Relaxed structures: R-3m RbNdS2(0001) on R-3c Al2O3(0001)

4 cells of RbNdS2(0001) on 3 of Al2O3(0001), with [11-20] along [10-10]; the film is strained by −2.0% and −2.0% in the plane and +1.8% along its normal. The learned potential PET-MAD placed the film on the substrate, for up to three pairs of terminations. DFT then relaxed up to 6 Å on each side of the interface, with the rest of the substrate held and the rest of the film rigid, and the same atoms of each slab alone.

The strained slab of R-3m RbNdS2(0001) alone (12 Nd, 12 Rb and 24 S atoms), relaxed in r2SCAN+rVV10:
48
Lattice="0 8.2256 0 -7.1236 -4.1128 0 0 0 35.84" pbc="T T F"
Rb -4.243 0.716 6.611
Rb -4.249 4.829 6.611
S -6.573 -3.394 8.619
S -3.041 -1.34 8.578
S -6.572 0.718 8.618
S -3.041 2.774 8.577
Nd -1.817 0.716 10.131
Nd -1.816 4.829 10.13
Nd -5.418 -1.34 10.188
Nd -5.418 2.773 10.188
S -4.191 0.716 11.727
S -0.674 2.772 11.718
S -4.19 4.829 11.727
S -0.674 6.885 11.717
Rb -6.585 -3.393 14.035
Rb -3.023 -1.337 14.035
Rb -6.585 0.719 14.035
Rb -3.023 2.776 14.035
S -5.398 -1.336 16.353
S -1.836 0.72 16.353
S -5.398 2.777 16.353
S -1.836 4.833 16.353
Nd -4.211 0.719 17.924
Nd -0.649 2.776 17.924
Nd -4.211 4.832 17.924
Nd -0.649 6.888 17.924
S -6.585 -3.393 19.493
S -3.023 -1.337 19.493
S -6.585 0.719 19.493
S -3.023 2.776 19.493
Rb -5.398 -1.337 21.811
Rb -1.836 0.719 21.811
Rb -5.398 2.776 21.811
Rb -1.836 4.832 21.811
S -4.234 0.722 24.087
S -0.631 2.777 24.079
S -4.234 4.835 24.087
S -0.631 6.89 24.079
Nd -6.605 -3.396 25.724
Nd -3.012 -1.337 25.677
Nd -6.605 0.717 25.724
Nd -3.012 2.776 25.677
S -5.384 -1.338 27.319
S -1.848 0.721 27.29
S -5.384 2.775 27.319
S -1.848 4.834 27.29
Rb -4.2 0.715 29.336
Rb -4.2 4.828 29.336
